Relaxed structures: InAs0.9375P0.0625/InP on GaP0.25Sb0.75(110)

Each layer is strained to the substrate's lattice, and an alloy is one quasirandom cell.

Bulk InAs0.9375P0.0625, strained in its (110) plane (InAs0.9375P0.0625), relaxed in r2SCAN+rVV10:
{"group": "Pmm2", "cell": {"a": 8.402, "b": 8.737, "c": 11.882}, "sites": [["As", "1a", 0, 0, 0.6268], ["As", "1b", 0, 0.5, 0.1276], ["As", "1b", 0, 0.5, 0.6268], ["As", "1c", 0.5, 0, 0.1264], ["As", "1c", 0.5, 0, 0.6269], ["As", "1d", 0.5, 0.5, 0.1268], ["As", "1d", 0.5, 0.5, 0.6266], ["As", "4i", 0.2488, 0.2493, 0.3757], ["As", "4i", 0.2493, 0.249, 0.8779], ["In", "2e", 0.245, 0, 0.0013], ["In", "2e", 0.2501, 0, 0.4981], ["In", "2f", 0.2493, 0.5, 0.4972], ["In", "2f", 0.2495, 0.5, 0.9983], ["In", "2g", 0, 0.2447, 0.245], ["In", "2g", 0, 0.25, 0.7483], ["In", "2h", 0.5, 0.2494, 0.7492], ["In", "2h", 0.5, 0.2497, 0.2482], ["P", "1a", 0, 0, 0.1264]]}

A superlattice of the two layers (30 As, 64 In and 34 P atoms), relaxed in r2SCAN:
128
Lattice="8.4018 0 0 0 11.882 0 0 0 34.0127" pbc="T T T"
In 4.204 0.049 1.066
In 8.399 0.049 1.066
As 2.1 4.449 1.106
As 6.301 4.448 1.089
In 4.204 5.997 1.077
In 8.399 5.998 1.077
As 2.1 10.39 1.086
As 6.301 10.384 1.108
As 4.209 1.463 3.276
As 8.394 1.463 3.276
In 2.1 2.994 3.29
In 6.301 3.01 3.277
As 4.212 7.435 3.276
As 8.391 7.435 3.276
In 2.1 8.955 3.28
In 6.301 8.993 3.338
In 4.243 0.001 5.458
In 8.36 0.001 5.458
As 2.1 4.448 5.467
As 6.301 4.45 5.463
In 0.001 5.98 5.456
In 4.2 5.98 5.456
As 2.1 10.397 5.465
P 6.301 10.398 5.473
As 4.207 1.466 7.635
As 8.396 1.466 7.635
In 2.1 2.995 7.645
In 6.301 3.006 7.647
As 4.211 7.432 7.636
As 8.392 7.432 7.636
In 2.1 8.948 7.646
In 6.301 8.984 7.605
In 4.206 0.035 9.828
In 8.397 0.035 9.828
As 6.301 4.449 9.833
As 2.1 4.452 9.833
In 4.207 5.99 9.828
In 8.396 5.99 9.828
As 2.1 10.391 9.833
As 6.301 10.381 9.834
As 4.207 1.468 12.019
As 8.396 1.468 12.019
In 2.1 2.997 12.024
In 6.301 3.008 12.021
As 4.211 7.434 12.017
As 8.392 7.434 12.017
In 2.1 8.95 12.023
In 6.301 8.986 12.065
In 4.242 0.005 14.196
In 8.361 0.005 14.196
As 2.1 4.448 14.206
As 6.301 4.45 14.21
In 0.001 5.985 14.197
In 4.2 5.985 14.197
As 2.1 10.395 14.209
P 6.301 10.397 14.201
In 6.301 8.999 16.35
As 4.208 1.463 16.377
As 8.395 1.463 16.377
In 2.1 3.002 16.394
In 6.301 3.017 16.408
As 4.212 7.433 16.378
As 8.391 7.433 16.378
In 2.1 8.961 16.406
P 2.1 4.451 18.494
P 6.301 4.452 18.511
In 4.203 5.91 18.521
In 8.4 5.91 18.521
P 2.1 10.393 18.513
P 6.301 10.39 18.492
In 4.202 11.845 18.53
In 8.4 11.845 18.53
P 0.001 1.48 20.579
P 4.2 1.48 20.579
In 2.1 2.947 20.563
In 6.301 2.943 20.57
P 0.001 7.417 20.577
P 4.2 7.417 20.577
In 2.1 8.882 20.57
In 6.301 8.881 20.555
P 2.1 4.447 22.634
P 6.301 4.447 22.637
In 0 5.916 22.643
In 4.201 5.916 22.643
P 2.1 10.387 22.636
P 6.301 10.386 22.627
In 0 11.857 22.642
In 4.201 11.857 22.642
P 0 1.477 24.71
P 4.201 1.477 24.71
In 2.1 2.947 24.705
In 6.301 2.947 24.706
P 0 7.419 24.71
P 4.201 7.419 24.71
In 2.1 8.889 24.706
In 6.301 8.89 24.702
P 2.1 4.448 26.773
P 6.301 4.448 26.773
In 0 5.919 26.778
In 4.201 5.919 26.778
P 2.1 10.389 26.773
P 6.301 10.388 26.773
In 0 11.859 26.778
In 4.201 11.859 26.778
P 0 1.475 28.847
P 4.201 1.475 28.847
In 2.1 2.945 28.84
In 6.301 2.945 28.839
P 0 7.417 28.848
P 4.201 7.417 28.848
In 2.1 8.887 28.839
In 6.301 8.888 28.843
P 2.1 4.448 30.906
P 6.301 4.449 30.902
In 0 5.912 30.914
In 4.201 5.912 30.914
P 2.1 10.389 30.903
P 6.301 10.388 30.913
In 0 11.854 30.916
In 4.201 11.854 30.916
P 0.001 1.484 32.974
P 4.2 1.484 32.974
In 2.1 2.941 32.964
In 6.301 2.936 32.955
P 0.001 7.42 32.976
P 4.2 7.42 32.976
In 2.1 8.876 32.956
In 6.301 8.873 32.968
